Relaxed crystal structures

BaGeSi (P213), relaxed in r2SCAN:
{"group": "P2_13", "cell": {"a": 6.841}, "sites": [["Ba", "4a", 0.1216, 0.1216, 0.1216], ["Ge", "4a", 0.421, 0.421, 0.421], ["Si", "4a", 0.8277, 0.8277, 0.8277]]}

Ba16FeGe15Si16 (R3), relaxed in r2SCAN:
{"group": "R3", "cell": {"a": 19.354, "c": 11.816}, "sites": [["Ba", "3a", 0, 0, 0], ["Ba", "9b", 0.0003, 0.6244, 0.5125], ["Ba", "9b", 0.0006, 0.1262, 0.5099], ["Ba", "9b", 0.0007, 0.5019, 0.0074], ["Ba", "9b", 0.0407, 0.2093, 0.8451], ["Ba", "9b", 0.1675, 0.4596, 0.8444], ["Fe", "3a", 0, 0, 0.2817], ["Ge", "9b", 0.0565, 0.3643, 0.077], ["Ge", "9b", 0.0571, 0.8646, 0.0826], ["Ge", "9b", 0.1348, 0.6927, 0.0801], ["Ge", "9b", 0.14, 0.1102, 0.7455], ["Ge", "9b", 0.1669, 0.3339, 0.6399], ["Si", "3a", 0, 0, 0.7097], ["Si", "9b", 0.0002, 0.4998, 0.715], ["Si", "9b", 0.0251, 0.8903, 0.2781], ["Si", "9b", 0.0261, 0.3017, 0.608], ["Si", "9b", 0.0267, 0.802, 0.6103], ["Si", "9b", 0.1923, 0.1356, 0.9442]]}

Ba16FeGe15Si16 (R3), relaxed in r2SCANh:
{"group": "R3", "cell": {"a": 19.36, "c": 11.802}, "sites": [["Ba", "3a", 0, 0, 0], ["Ba", "9b", 0.0001, 0.5017, 0.0089], ["Ba", "9b", 0.0006, 0.6251, 0.5132], ["Ba", "9b", 0.0017, 0.1273, 0.511], ["Ba", "9b", 0.0411, 0.2097, 0.8456], ["Ba", "9b", 0.167, 0.4592, 0.8446], ["Fe", "3a", 0, 0, 0.2817], ["Ge", "9b", 0.0565, 0.3637, 0.0782], ["Ge", "9b", 0.0564, 0.8633, 0.0832], ["Ge", "9b", 0.1356, 0.6931, 0.0817], ["Ge", "9b", 0.1393, 0.1101, 0.7459], ["Ge", "9b", 0.167, 0.3343, 0.6389], ["Si", "3a", 0, 0, 0.7103], ["Si", "9b", 0.0002, 0.5003, 0.7163], ["Si", "9b", 0.0243, 0.8885, 0.2779], ["Si", "9b", 0.0262, 0.3027, 0.6083], ["Si", "9b", 0.0276, 0.8033, 0.611], ["Si", "9b", 0.1925, 0.1359, 0.9438]]}

Ba16MoGe16Si15 (R3), relaxed in r2SCAN:
{"group": "R3", "cell": {"a": 19.406, "c": 11.846}, "sites": [["Ba", "3a", 0, 0, 0], ["Ba", "9b", 0.0007, 0.5023, 0.9901], ["Ba", "9b", 0.0034, 0.625, 0.4924], ["Ba", "9b", 0.0039, 0.1256, 0.4973], ["Ba", "9b", 0.0367, 0.2098, 0.8322], ["Ba", "9b", 0.1686, 0.4593, 0.8287], ["Mo", "3a", 0, 0, 0.7187], ["Ge", "3a", 0, 0, 0.2915], ["Ge", "9b", 0.0012, 0.5001, 0.2885], ["Ge", "9b", 0.0569, 0.364, 0.0635], ["Ge", "9b", 0.0566, 0.863, 0.0607], ["Ge", "9b", 0.1373, 0.1185, 0.7295], ["Ge", "9b", 0.1368, 0.6947, 0.0599], ["Si", "9b", 0.0004, 0.4997, 0.6958], ["Si", "9b", 0.0244, 0.2997, 0.595], ["Si", "9b", 0.0248, 0.7976, 0.5887], ["Si", "9b", 0.0307, 0.8903, 0.2585], ["Si", "9b", 0.194, 0.1364, 0.9239]]}

Ba16CrGe16Si15 (R3), relaxed in r2SCAN:
{"group": "R3", "cell": {"a": 19.421, "c": 11.807}, "sites": [["Ba", "3a", 0, 0, 0], ["Ba", "9b", 0.0005, 0.5019, 0.9853], ["Ba", "9b", 0.0018, 0.1288, 0.4898], ["Ba", "9b", 0.0033, 0.6255, 0.4863], ["Ba", "9b", 0.0393, 0.2078, 0.8214], ["Ba", "9b", 0.1676, 0.4582, 0.8209], ["Cr", "3a", 0, 0, 0.7134], ["Ge", "3a", 0, 0, 0.2902], ["Ge", "9b", 0.0562, 0.8636, 0.0548], ["Ge", "9b", 0.0568, 0.3635, 0.057], ["Ge", "9b", 0.1361, 0.6946, 0.0542], ["Ge", "9b", 0.1408, 0.1159, 0.7196], ["Ge", "9b", 0.1664, 0.3336, 0.6151], ["Si", "9b", 0.0011, 0.5002, 0.6899], ["Si", "9b", 0.0255, 0.302, 0.5881], ["Si", "9b", 0.0257, 0.7987, 0.5835], ["Si", "9b", 0.0304, 0.8903, 0.254], ["Si", "9b", 0.1925, 0.1352, 0.9156]]}

Ba15VGe16Si16 (P1), relaxed in r2SCAN:
{"group": "P1", "cell": {"a": 11.772, "b": 11.75, "c": 11.803, "alpha": 109.21, "beta": 109.37, "gamma": 109.65}, "sites": [["V", "1a", 0.0548, 0.9287, 0.9304], ["Ba", "1a", 0.7514, 0.2525, 0.1216], ["Ba", "1a", 0.6288, 0.8793, 0.1293], ["Ba", "1a", 0.4986, 0.8695, 0.7486], ["Ba", "1a", 0.6208, -0.0005, 0.4993], ["Ba", "1a", 0.2516, 0.2488, 0.6226], ["Ba", "1a", 0.1303, 0.8802, 0.632], ["Ba", "1a", 0.0042, 0.8768, 0.2476], ["Ba", "1a", 0.6236, 0.5005, -0.0005], ["Ba", "1a", 0.2479, 0.7535, 0.1185], ["Ba", "1a", 0.1277, 0.3683, 0.1241], ["Ba", "1a", 0.0037, 0.3698, 0.7532], ["Ba", "1a", 0.1216, 0.5001, 0.5002], ["Ba", "1a", 0.7437, 0.7458, 0.6135], ["Ba", "1a", 0.627, 0.3762, 0.6249], ["Ba", "1a", 0.4912, 0.3636, 0.2453], ["Ge", "1a", 0.3306, -0.0036, -0.004], ["Ge", "1a", 0.7497, 0.2505, 0.4197], ["Ge", "1a", 0.3332, 0.582, 0.8307], ["Ge", "1a", 0.5014, 0.1693, 0.752], ["Ge", "1a", 0.9232, -0.0018, 0.5083], ["Ge", "1a", 0.2565, 0.2517, 0.9248], ["Ge", "1a", 0.827, 0.5792, 0.3262], ["Ge", "1a", -0.0013, 0.1702, 0.2548], ["Ge", "1a", 0.9257, 0.5052, 0.0023], ["Ge", "1a", 0.2499, 0.7511, 0.422], ["Ge", "1a", 0.8282, 0.082, 0.8314], ["Ge", "1a", 0.0025, 0.671, 0.7506], ["Ge", "1a", 0.416, 0.4945, 0.497], ["Ge", "1a", 0.7486, 0.7498, 0.9169], ["Ge", "1a", 0.3281, 0.0767, 0.3258], ["Ge", "1a", 0.4985, 0.6717, 0.2501], ["Si", "1a", 0.8434, 0.0015, 0.0023], ["Si", "1a", 0.2533, 0.7506, 0.8282], ["Si", "1a", 0.4254, 0.1714, 0.9246], ["Si", "1a", 0.4989, 0.0772, 0.2478], ["Si", "1a", 0.3309, 0.0025, 0.5015], ["Si", "1a", 0.7496, 0.752, 0.326], ["Si", "1a", 0.9224, 0.1713, 0.4277], ["Si", "1a", 0.0095, 0.0745, 0.7731], ["Si", "1a", 0.3292, 0.5009, 0.0002], ["Si", "1a", 0.7521, 0.2546, 0.8289], ["Si", "1a", 0.9235, 0.6796, 0.9193], ["Si", "1a", 0.0004, 0.5776, 0.2497], ["Si", "1a", 0.826, 0.5022, 0.4978], ["Si", "1a", 0.2448, 0.2421, 0.3218], ["Si", "1a", 0.4194, 0.6707, 0.4223], ["Si", "1a", 0.4997, 0.5764, 0.7469]]}

Ba16WGe16Si15 (R3), relaxed in r2SCAN:
{"group": "R3", "cell": {"a": 19.401, "c": 11.848}, "sites": [["Ba", "3a", 0, 0, 0], ["Ba", "9b", 0.0007, 0.5023, 0.9917], ["Ba", "9b", 0.0034, 0.625, 0.494], ["Ba", "9b", 0.0044, 0.1254, 0.4993], ["Ba", "9b", 0.0363, 0.2098, 0.8342], ["Ba", "9b", 0.1687, 0.4594, 0.8307], ["W", "3a", 0, 0, 0.7188], ["Ge", "3a", 0, 0, 0.2926], ["Ge", "9b", 0.0015, 0.5002, 0.2901], ["Ge", "9b", 0.0569, 0.3641, 0.0653], ["Ge", "9b", 0.0566, 0.8629, 0.0623], ["Ge", "9b", 0.1364, 0.1184, 0.7317], ["Ge", "9b", 0.1369, 0.6948, 0.0614], ["Si", "9b", 0.0004, 0.4997, 0.6975], ["Si", "9b", 0.0242, 0.2995, 0.5969], ["Si", "9b", 0.0247, 0.7974, 0.5902], ["Si", "9b", 0.0308, 0.8903, 0.2599], ["Si", "9b", 0.1943, 0.1365, 0.9261]]}

Ba16NiGe16Si15 (R3), relaxed in r2SCAN:
{"group": "R3", "cell": {"a": 19.336, "c": 11.773}, "sites": [["Ba", "3a", 0, 0, 0], ["Ba", "9b", 0.0004, 0.501, 0.9924], ["Ba", "9b", 0.0428, 0.2072, 0.8244], ["Ba", "9b", 0.0426, 0.7074, 0.8242], ["Ba", "9b", 0.1262, 0.0021, 0.4858], ["Ba", "9b", 0.1661, 0.4589, 0.824], ["Ni", "3a", 0, 0, 0.261], ["Ge", "3a", 0, 0, 0.6917], ["Ge", "9b", 0.0256, 0.893, 0.2578], ["Ge", "9b", 0.0268, 0.3029, 0.588], ["Ge", "9b", 0.0273, 0.8034, 0.589], ["Ge", "9b", 0.1665, 0.833, 0.0304], ["Ge", "9b", 0.1922, 0.1365, 0.9237], ["Si", "9b", 0.0569, 0.3643, 0.0571], ["Si", "9b", 0.0568, 0.8636, 0.0647], ["Si", "9b", 0.1358, 0.6913, 0.058], ["Si", "9b", 0.1403, 0.1096, 0.7246], ["Si", "9b", 0.1669, 0.8328, 0.6217]]}

Ba16CuGe15Si16 (R3), relaxed in r2SCAN:
{"group": "R3", "cell": {"a": 19.338, "c": 11.783}, "sites": [["Ba", "3a", 0, 0, 0], ["Ba", "9b", 0.0009, 0.1265, 0.5017], ["Ba", "9b", 0.0012, 0.5016, 0.9996], ["Ba", "9b", 0.0008, 0.6253, 0.5046], ["Ba", "9b", 0.0408, 0.2093, 0.8385], ["Ba", "9b", 0.1706, 0.461, 0.8396], ["Cu", "3a", 0, 0, 0.2727], ["Ge", "9b", 0.0561, 0.3628, 0.0702], ["Ge", "9b", 0.0568, 0.8641, 0.0766], ["Ge", "9b", 0.1363, 0.6926, 0.0712], ["Ge", "9b", 0.1398, 0.1102, 0.7379], ["Ge", "9b", 0.1669, 0.8329, 0.6326], ["Si", "3a", 0, 0, 0.7025], ["Si", "9b", 0.0005, 0.5004, 0.7077], ["Si", "9b", 0.0262, 0.3018, 0.6008], ["Si", "9b", 0.0264, 0.802, 0.6021], ["Si", "9b", 0.0285, 0.8935, 0.2717], ["Si", "9b", 0.1918, 0.1357, 0.9367]]}
